RbGaAsH (P63mc)

RbGaAsH was modelled from RbAlPH (P63mc; itself a constructed crystal) by replacing P by As, then replacing Al by Ga.

How was it computed?
HSE06: hybrid DFT (VASP), gave the structure
r2SCAN: meta-GGA DFT (VASP), relaxed for itself
MACE-MPA-0+D3(BJ): machine-learned potential, relaxed for itself

Computing times, on virtual CPUs of a shared AMD EPYC server
Method | k-points | One run
HSE06 (VASP) | 3×3×1 | not given
r2SCAN (VASP) | 7×7×2 | not given
r2SCAN+D3(BJ) (GPAW) | 7×7×2 | 2.3 min on 2 CPUs
DD-r2SCANH (VASP) | 4×4×1 | not given
MACE-MPA-0+D3(BJ) | n/a | under 1 s on 1 CPU
One run is the wall time to compute the 8-atom cell from scratch, at fixed geometry with those k-points, plus any analysis of its bands, orbitals and charges, which differs between methods. One run of DD-r2SCANH (VASP) leaves out the run for its permittivity. Semilocal runs correct the energies, forces and stresses of HSE06 (VASP) for a coarse k-mesh, and a single run's time leaves them out.

The HSE06 k-mesh is coarse, which can put its gap about 0.1 eV off.

Where are the atoms?
{"space_group": "P63mc (No. 186)", "abc_angstrom": [4.095, 4.095, 12.79], "angles": [90, 90, 120], "sites": [["H", "2a", 0, 0, 0.1095], ["Ga", "2a", 0, 0, 0.2377], ["As", "2b", 0.3333, 0.6667, 0.3013], ["Rb", "2b", 0.3333, 0.6667, 0.0026]]}

Rb has 3 H at 2.73 Å; Ga has 3 As at 2.50 and 1 H at 1.64 Å.

What is known of its stability?
At 0 K, PBEsol in the program GPAW finds no imaginary vibration at the zone centre.

What does the calculation predict?
Property | HSE06 | r2SCAN | MACE-MPA-0+D3(BJ)
Band gap (eV) | 1.85 | 1.39 | n/a
Formation energy (eV/atom) | −0.446 | −0.486 | −0.407
Volume per atom (Å³) | 23.22 | 23.07 | 22.76
Bulk modulus (GPa) | 35 | 37 | 33
Harmonic-mean electron mass (m_e) | n/a | 0.100 | n/a
Harmonic-mean hole mass (m_e) | n/a | 0.21 | n/a

In HSE06 the gap is direct; the valence edge is mainly As p and Ga p; the conduction edge is mainly Ga s and As s. LDA in the program Quantum ESPRESSO disagrees on the band gap, giving 0.73 eV.